Relaxed structures: Mo0.25W0.75Se2 on InSe

In the stack, the two sheets are strained by up to about 3% to share a cell.

The stack (In38Mo7Se94W21), relaxed in r2SCAN+rVV10:
160
Lattice="17.49 0 0 -8.745 15.1468 0 0 0 26.1971" pbc="T T F"
Se 4.602 0.532 6.998
Se 11.508 1.329 6.999
Se 0.92 2.126 6.998
Se 7.825 2.923 6.999
Se 14.729 3.72 6.998
Se 4.142 4.517 6.998
Se 11.047 5.315 6.998
Se 0.459 6.109 6.998
Se 7.364 6.909 6.998
Se -3.225 7.705 7.001
Se 3.684 8.501 7.001
Se 10.585 9.301 6.998
Se 0 10.098 6.999
Se 6.905 10.895 6.998
Se -3.685 11.695 6.998
Se 3.225 12.49 7
Se -7.364 13.287 6.999
Se -0.46 14.087 7.002
Se 6.444 14.881 6.999
In 0.001 0 8.277
In 6.9 0.801 8.276
In 13.809 1.595 8.276
In 3.221 2.391 8.277
In 10.127 3.19 8.274
In -0.461 3.984 8.277
In 6.443 4.782 8.275
In 13.347 5.576 8.276
In 2.759 6.374 8.275
In 9.665 7.176 8.275
In -0.921 7.969 8.273
In 5.987 8.77 8.276
In -4.604 9.569 8.275
In 2.302 10.364 8.272
In 9.205 11.161 8.276
In -1.383 11.958 8.272
In 5.526 12.756 8.276
In -5.064 13.554 8.277
In 1.844 14.35 8.274
In 0.002 0.001 11.065
In 6.9 0.804 11.063
In 13.811 1.597 11.065
In 3.219 2.392 11.066
In 10.126 3.196 11.063
In -0.463 3.983 11.065
In 6.447 4.783 11.063
In 13.345 5.578 11.064
In 2.761 6.372 11.062
In 9.664 7.173 11.064
In -0.923 7.967 11.061
In 5.989 8.767 11.063
In -4.607 9.565 11.063
In 2.301 10.363 11.058
In 9.209 11.16 11.066
In -1.386 11.958 11.059
In 5.531 12.755 11.063
In -5.066 13.556 11.065
In 1.843 14.354 11.06
Se 4.6 0.536 12.345
Se 11.51 1.335 12.338
Se 0.92 2.126 12.349
Se 7.826 2.927 12.345
Se 14.728 3.72 12.347
Se 4.143 4.515 12.344
Se 11.047 5.318 12.349
Se 0.457 6.106 12.34
Se 7.365 6.906 12.348
Se -3.228 7.704 12.341
Se 3.684 8.498 12.332
Se 10.584 9.298 12.346
Se -0.004 10.096 12.33
Se 6.91 10.892 12.342
Se -3.689 11.695 12.338
Se 3.227 12.49 12.329
Se -7.363 13.288 12.348
Se -0.462 14.09 12.33
Se 6.449 14.881 12.343
Se 2.186 0.529 15.857
Se 10.923 0.521 15.873
Se 7.806 1.603 15.869
Se 16.547 1.613 15.857
Se 4.684 2.692 15.858
Se 13.425 2.691 15.86
Se 1.561 3.781 15.863
Se 10.302 3.772 15.857
Se -1.561 4.861 15.86
Se 7.18 4.857 15.856
Se 4.056 5.948 15.863
Se 12.806 5.941 15.86
Se 0.939 7.031 15.872
Se 9.679 7.022 15.852
Se -2.179 8.109 15.87
Se 6.551 8.11 15.866
Se -5.305 9.187 15.859
Se 3.429 9.195 15.879
Se 0.314 10.271 15.89
Se 9.052 10.271 15.858
Se -2.804 11.346 15.875
Se 5.923 11.353 15.87
Se -5.932 12.429 15.864
Se 2.803 12.431 15.886
Se -0.312 13.506 15.883
Se 8.425 13.513 15.859
Se -3.432 14.588 15.867
Se 5.297 14.592 15.873
Mo 0.309 0.17 17.524
W 9.057 0.162 17.541
W 5.925 1.249 17.529
W 14.678 1.258 17.528
W 2.814 2.329 17.525
Mo 11.552 2.332 17.529
W -0.321 3.414 17.525
W 8.431 3.42 17.525
Mo 5.306 4.498 17.525
W 14.058 4.492 17.524
W 2.187 5.588 17.531
W 10.922 5.578 17.521
Mo -0.937 6.661 17.534
W 7.81 6.657 17.523
W -4.057 7.75 17.528
W 4.674 7.745 17.534
W 1.565 8.822 17.545
Mo 10.305 8.826 17.522
W -1.567 9.905 17.544
W 7.183 9.916 17.53
W -4.681 10.983 17.53
Mo 4.057 10.991 17.545
W 9.673 12.071 17.525
W 6.559 13.149 17.531
Mo -2.188 13.151 17.542
W -5.309 14.24 17.528
W 3.424 14.233 17.543
W 0.937 12.077 17.551
Se 2.184 0.531 19.191
Se 10.928 0.534 19.203
Se 7.803 1.616 19.194
Se 16.55 1.613 19.192
Se 4.683 2.695 19.192
Se 13.429 2.696 19.193
Se 1.56 3.775 19.189
Se 10.303 3.779 19.191
Se -1.565 4.854 19.194
Se 7.181 4.858 19.191
Se 4.059 5.939 19.196
Se 12.802 5.939 19.187
Se 0.935 7.019 19.202
Se 9.68 7.021 19.189
Se -2.19 8.1 19.201
Se 6.559 8.104 19.19
Se 3.435 9.185 19.207
Se 12.177 9.185 19.193
Se 0.311 10.266 19.209
Se 9.058 10.269 19.192
Se -2.817 11.348 19.204
Se 5.937 11.351 19.201
Se -5.938 12.43 19.19
Se 2.809 12.432 19.212
Se -0.317 13.515 19.21
Se 8.432 13.514 19.193
Se -3.441 14.597 19.199
Se 5.31 14.598 19.196
